Relaxed point defects in GeSn2O6 (Pbcn)

Each is one defect in a periodic cell, named by the atoms that it adds and removes. Nearby atoms may have rearranged, and its site needn't be the most stable one. Unless it was free, the lattice is the bulk crystal's, which may come from another functional.

O in place of one Ge atom (Ge15O97Sn32, charge -4), loosely relaxed in r2SCAN:
144
Lattice="0 -11.1761 0 0 -5.588 10.133 -13.856 0 0" pbc="T T T"
O -1.213 -0.606 0.034
O -10.423 -8.913 0.248
O -5.947 -8.908 0.349
O -10.284 -6.131 0.305
O -10.489 -3.3 0.272
O -5.939 -3.333 0.349
O -10.236 -0.572 0.312
O -0.981 -6.11 0.358
O -5.819 -0.658 0.498
O -1.167 -8.892 0.592
O -5.744 -6.241 0.553
O -1.13 -3.457 0.568
Sn -9.168 -10.188 1.166
Sn -11.604 -7.436 1.202
Sn -9.196 -4.567 1.154
Sn -11.705 -1.709 1.167
Ge -6.924 -7.497 1.253
Sn -2.288 -7.321 1.343
Ge -13.837 -4.721 1.27
Ge -6.923 -1.93 1.258
Sn -4.712 -10.164 1.358
Sn -4.635 -4.518 1.358
Sn -2.074 -1.621 1.467
O -1.286 -9.896 1.695
O -12.624 -3.505 1.95
O -8.064 -11.853 1.994
O -12.62 -8.939 1.99
O -8.068 -6.233 1.967
O -3.706 -11.761 2.147
O -7.908 -8.924 2.155
O -12.825 -6.097 2.172
O -3.56 -6.049 2.247
O -7.904 -3.342 2.163
O -12.825 -11.783 2.332
O -3.553 -8.772 2.26
O -3.332 -3.267 2.252
O -10.238 -10.611 2.833
O -10.401 -7.81 2.839
O -10.246 -4.995 2.839
O -10.461 -2.24 2.787
O -5.985 -7.759 2.912
O -1.002 -5.057 2.864
O -5.924 -2.213 2.895
O -0.966 -2.39 3.038
O -5.807 -10.465 3.068
O -1.212 -7.613 3.075
O -5.744 -4.865 3.067
O -1.492 -11.291 3.304
Sn -11.682 -9.399 3.627
Sn -9.179 -12.156 3.695
Sn -2.133 -9.44 3.657
Sn -9.142 -6.541 3.692
Sn -11.596 -3.739 3.685
Ge -13.831 -12.115 3.805
Ge -6.938 -9.207 3.797
Ge -13.843 -6.425 3.759
Ge -6.901 -3.621 3.795
Sn -4.642 -12.13 3.893
Sn -4.651 -6.573 3.884
Sn -2.222 -3.779 3.875
O -8.082 -10.484 4.526
O -12.706 -7.683 4.498
O -8.052 -4.892 4.524
O -12.654 -13.339 4.585
O -7.902 -13.403 4.699
O -12.912 -10.63 4.7
O -3.615 -10.557 4.725
O -3.348 -7.857 4.725
O -7.928 -7.822 4.721
O -12.849 -5.015 4.668
O -3.317 -13.396 4.778
O -3.569 -5.022 4.77
O -10.534 -8.987 5.316
O -10.459 -3.357 5.35
O -10.274 -11.764 5.373
O -5.938 -8.938 5.431
O -10.257 -6.161 5.358
O -0.992 -6.152 5.381
O -5.91 -3.354 5.435
O -1.184 -9.157 5.526
O -5.766 -11.864 5.603
O -0.854 -11.905 5.628
O -5.758 -6.279 5.6
O -1.169 -3.525 5.615
Sn -9.192 -10.201 6.222
Sn -11.616 -7.444 6.188
Sn -9.164 -4.621 6.236
Ge -6.914 -13.122 6.331
Sn -11.608 -13.022 6.28
Ge -0.011 -10.37 6.331
Ge -6.913 -7.54 6.331
Sn -2.212 -7.475 6.344
Ge -13.834 -4.771 6.301
Sn -4.645 -10.194 6.405
Sn -4.654 -4.633 6.443
Sn -2.222 -13.056 6.482
O -12.675 -14.68 7.039
O -12.689 -9.096 7.033
O -8.086 -11.868 7.057
O -8.068 -6.282 7.056
O -12.859 -6.187 7.148
O -7.903 -14.531 7.227
O -7.922 -8.946 7.228
O -3.576 -11.756 7.285
O -12.782 -11.707 7.302
O -3.352 -8.945 7.32
O -3.555 -6.192 7.291
O -3.329 -14.571 7.354
O -10.47 -13.44 7.897
O -10.268 -10.597 7.9
O -10.49 -7.826 7.857
O -10.252 -5.02 7.885
O -0.969 -5.018 7.891
O -5.923 -13.396 7.955
O -0.987 -10.605 7.985
O -5.931 -7.812 7.96
O -1.103 -7.737 8.021
O -5.761 -10.469 8.127
O -5.772 -4.903 8.13
O -1.137 -13.301 8.209
Sn -11.654 -14.983 8.811
Sn -9.193 -12.147 8.777
Sn -11.626 -9.339 8.774
Sn -9.185 -6.557 8.765
Ge -6.916 -14.804 8.855
Ge -13.832 -12.008 8.882
Ge -6.929 -9.213 8.852
Ge -13.841 -6.404 8.865
Sn -2.168 -15.016 9.028
Sn -4.673 -12.115 8.96
Sn -2.193 -9.264 8.993
Sn -4.634 -6.584 8.982
O -12.729 -16.363 9.65
O -8.074 -16.058 9.579
O -12.651 -13.254 9.57
O -8.079 -10.474 9.583
O -12.719 -7.749 9.573
O -3.646 -16.139 9.815
O -7.902 -13.374 9.752
O -3.374 -13.38 9.809
O -12.843 -10.609 9.777
O -3.55 -10.58 9.83
O -7.927 -7.818 9.758
O -3.372 -7.834 9.915

O in place of one Ge atom (Ge15O97Sn32, charge -3, atomic moments summing to 0.9 μB), loosely relaxed in r2SCAN:
144
Lattice="0 -11.1761 0 0 -5.588 10.133 -13.856 0 0" pbc="T T T"
O -1.165 -0.627 0.147
O -10.426 -8.914 0.244
O -10.283 -6.139 0.307
O -10.5 -3.313 0.301
O -10.236 -0.575 0.321
O -5.927 -8.927 0.358
O -1.11 -8.831 0.401
O -0.988 -6.125 0.356
O -5.95 -3.351 0.358
O -5.757 -6.261 0.547
O -5.789 -0.678 0.518
O -1.165 -3.501 0.557
Sn -9.172 -10.188 1.168
Sn -11.594 -7.434 1.203
Sn -9.196 -4.584 1.168
Sn -11.703 -1.715 1.178
Ge -6.922 -7.52 1.264
Ge -13.84 -4.735 1.264
Ge -6.928 -1.941 1.262
Sn -4.688 -10.199 1.358
O -0.729 -9.712 1.387
Sn -2.275 -7.333 1.358
Sn -4.666 -4.569 1.354
Sn -2.158 -1.756 1.372
O -8.056 -11.855 1.997
O -12.599 -8.939 2.001
O -8.063 -6.25 1.984
O -12.682 -3.483 1.971
O -3.642 -11.776 2.185
O -7.893 -8.937 2.161
O -3.326 -8.947 2.198
O -12.84 -6.108 2.17
O -3.595 -6.119 2.243
O -7.912 -3.349 2.168
O -3.353 -3.327 2.241
O -12.758 -11.75 2.354
O -10.221 -10.597 2.845
O -10.4 -7.82 2.839
O -10.269 -5.007 2.84
O -10.463 -2.248 2.793
O -5.921 -7.812 2.894
O -1.014 -5.052 2.868
O -5.929 -2.224 2.894
O -5.771 -10.472 3.075
O -1.191 -7.659 3.072
O -5.762 -4.884 3.072
O -1.096 -2.229 3.062
O -1.264 -10.928 3.168
Sn -11.67 -9.395 3.642
Sn -9.181 -12.157 3.692
Sn -9.158 -6.545 3.703
Sn -11.618 -3.731 3.687
Ge -13.841 -12.032 3.773
Ge -6.93 -9.22 3.8
Ge -13.844 -6.431 3.769
Ge -6.92 -3.625 3.794
Sn -4.665 -12.138 3.895
Sn -2.185 -9.382 3.86
Sn -4.678 -6.56 3.901
Sn -2.225 -3.77 3.88
O -8.07 -10.489 4.534
O -12.703 -7.683 4.511
O -8.068 -4.892 4.527
O -12.706 -13.324 4.572
O -7.913 -13.406 4.7
O -7.907 -7.815 4.705
O -12.864 -5.016 4.669
O -3.344 -13.4 4.768
O -12.856 -10.625 4.755
O -3.607 -10.591 4.77
O -3.351 -7.836 4.753
O -3.583 -5.018 4.765
O -10.521 -8.969 5.326
O -10.273 -11.766 5.37
O -5.934 -8.939 5.431
O -10.266 -6.163 5.369
O -1.016 -6.141 5.375
O -10.481 -3.358 5.351
O -5.93 -3.353 5.427
O -5.773 -11.872 5.612
O -0.914 -11.819 5.556
O -1.161 -9.095 5.621
O -5.769 -6.282 5.612
O -1.183 -3.513 5.617
Sn -9.198 -10.208 6.227
Sn -11.625 -7.438 6.214
Sn -9.177 -4.619 6.237
Ge -6.932 -13.126 6.333
Sn -11.628 -13.017 6.256
Ge -13.848 -10.358 6.347
Ge -6.931 -7.549 6.335
Ge -13.841 -4.77 6.307
Sn -2.231 -13.008 6.436
Sn -4.677 -10.201 6.428
Sn -2.213 -7.426 6.404
Sn -4.688 -4.624 6.425
O -12.693 -14.678 7.038
O -8.09 -11.871 7.064
O -12.683 -9.092 7.062
O -8.073 -6.285 7.06
O -7.909 -14.537 7.231
O -7.926 -8.954 7.229
O -12.894 -6.194 7.156
O -3.383 -14.526 7.298
O -12.813 -11.727 7.291
O -3.579 -11.744 7.301
O -3.37 -8.937 7.311
O -3.569 -6.161 7.294
O -10.488 -13.437 7.886
O -10.278 -10.605 7.905
O -10.489 -7.825 7.874
O -10.256 -5.02 7.889
O -1.007 -5.038 7.891
O -5.93 -13.407 7.957
O -0.988 -10.616 7.984
O -5.937 -7.827 7.956
O -5.773 -10.482 8.145
O -1.133 -7.724 8.082
O -5.767 -4.902 8.139
O -1.168 -13.283 8.163
Sn -11.656 -14.981 8.8
Sn -9.198 -12.159 8.776
Sn -11.62 -9.337 8.794
Sn -9.187 -6.554 8.771
Sn -2.241 -14.995 8.911
Ge -6.921 -14.809 8.864
Ge -13.839 -12.022 8.876
Ge -6.942 -9.224 8.862
Ge -0.002 -6.403 8.912
Sn -4.678 -12.143 8.962
Sn -2.217 -9.313 8.967
Sn -4.662 -6.585 8.964
O -12.74 -16.347 9.641
O -8.068 -16.068 9.588
O -12.66 -13.259 9.575
O -8.093 -10.481 9.59
O -12.718 -7.748 9.591
O -3.608 -16.174 9.815
O -7.9 -13.389 9.761
O -3.372 -13.418 9.824
O -12.849 -10.618 9.78
O -3.559 -10.616 9.836
O -7.921 -7.816 9.76
O -3.406 -7.864 9.872

Sn in place of one O atom (Ge16O95Sn33, charge +3, atomic moments summing to 0.8 μB), loosely relaxed in r2SCAN:
144
Lattice="0 -11.1761 0 0 -5.588 10.133 -13.856 0 0" pbc="T T T"
O -10.206 -5.942 0.088
O -10.463 -3.348 0.25
O -1.044 -0.711 0.31
O -10.294 -0.542 0.298
O -5.95 -8.943 0.359
O -5.931 -3.332 0.358
O -1.353 -9.038 0.537
O -10.548 -8.908 0.457
O -0.937 -6.327 0.472
O -1.208 -3.566 0.549
O -5.773 -0.682 0.53
O -5.766 -6.28 0.56
Sn -9.06 -4.525 1.115
Sn -11.567 -1.878 1.146
Sn -9.129 -10.226 1.189
Ge -0.055 -10.722 1.255
Sn -4.716 -10.226 1.349
Ge -6.927 -7.549 1.26
Sn -2.558 -7.348 1.272
Ge -0.01 -4.745 1.253
Ge -6.91 -1.93 1.268
Sn -11.028 -7.085 1.355
Sn -4.737 -4.598 1.374
Sn -2.306 -1.909 1.389
Sn -13.549 -8.25 1.48
O -8.144 -6.299 1.937
O -8.081 -11.87 1.999
O -12.656 -3.57 1.982
O -12.814 -6.301 2.132
O -12.828 -11.852 2.22
O -3.565 -11.741 2.23
O -7.902 -8.944 2.171
O -7.901 -3.322 2.193
O -3.416 -8.931 2.252
O -3.606 -6.08 2.317
O -3.379 -3.395 2.285
O -10.331 -5.146 2.689
O -10.308 -10.647 2.808
O -10.458 -2.293 2.81
O -1.028 -10.723 2.926
O -5.948 -7.802 2.897
O -1.091 -7.714 2.943
O -0.941 -5.063 2.905
O -5.904 -2.236 2.878
O -10.303 -7.854 2.995
O -5.759 -10.488 3.08
O -5.816 -4.907 3.087
O -1.139 -2.169 3.075
Sn -9.168 -12.16 3.713
Sn -11.583 -9.37 3.729
Sn -11.571 -3.783 3.714
Ge -6.908 -9.225 3.796
Sn -9.033 -6.487 3.784
Ge -6.9 -3.601 3.81
Sn -4.673 -12.156 3.89
Ge -0.008 -12.094 3.872
Sn -2.271 -9.398 3.88
Sn -4.731 -6.559 3.939
Ge -0.008 -6.366 3.912
Sn -2.24 -3.792 3.934
O -8.092 -10.469 4.49
O -12.709 -7.664 4.519
O -8.1 -4.83 4.536
O -12.672 -13.317 4.552
O -7.895 -13.393 4.694
O -12.866 -10.642 4.707
O -7.894 -7.828 4.739
O -3.3 -7.795 4.71
O -12.84 -5.009 4.737
O -3.334 -13.406 4.767
O -3.559 -10.635 4.77
O -3.587 -5.035 4.788
O -10.278 -11.739 5.361
O -10.515 -8.939 5.376
O -5.904 -8.922 5.416
O -10.28 -6.104 5.356
O -1.021 -6.121 5.44
O -10.477 -3.349 5.371
O -5.922 -3.346 5.426
O -0.977 -11.756 5.465
O -5.743 -11.867 5.601
O -1.156 -9.076 5.571
O -5.789 -6.263 5.637
O -1.143 -3.477 5.637
Sn -9.146 -10.169 6.199
Sn -11.585 -7.398 6.235
Ge -6.902 -13.127 6.309
Sn -11.587 -13.004 6.267
Ge -0.001 -10.327 6.332
Sn -9.173 -4.6 6.289
Sn -2.261 -12.982 6.439
Sn -4.688 -10.205 6.402
Ge -6.925 -7.538 6.353
Sn -2.257 -7.421 6.417
Ge -13.842 -4.707 6.385
Sn -4.703 -4.617 6.434
O -8.032 -11.828 6.981
O -12.702 -9.076 7.048
O -12.678 -14.649 7.131
O -8.095 -6.269 7.062
O -7.935 -14.496 7.245
O -7.909 -8.925 7.235
O -12.869 -6.162 7.207
O -3.376 -14.521 7.266
O -12.842 -11.743 7.273
O -3.564 -11.709 7.315
O -3.371 -8.939 7.284
O -3.56 -6.141 7.308
O -10.248 -10.608 7.836
O -5.957 -13.397 7.948
O -10.501 -7.818 7.893
O -10.299 -5.016 7.933
O -10.508 -13.388 7.967
O -1.005 -10.632 7.968
O -5.931 -7.799 7.964
O -0.992 -5.048 7.975
O -5.741 -10.441 8.136
O -1.165 -7.734 8.116
O -1.164 -13.289 8.165
O -5.766 -4.885 8.153
Sn -9.062 -12.126 8.665
Sn -11.596 -9.394 8.741
Ge -0.005 -12.017 8.843
Ge -6.905 -9.185 8.85
Sn -9.171 -6.565 8.779
Ge -13.835 -6.506 8.795
Sn -2.301 -14.965 8.897
Sn -11.583 -14.937 8.852
Ge -6.931 -14.808 8.864
Sn -4.754 -12.102 8.922
Sn -2.282 -9.377 8.941
Sn -4.676 -6.559 8.958
O -8.005 -10.479 9.549
O -8.101 -16.062 9.582
O -12.702 -7.751 9.587
O -12.865 -16.293 9.743
O -3.493 -13.444 9.741
O -3.561 -16.225 9.848
O -7.941 -13.407 9.769
O -12.707 -13.29 9.758
O -12.89 -10.646 9.777
O -3.386 -7.867 9.84
O -7.929 -7.826 9.79
O -3.538 -10.683 9.9
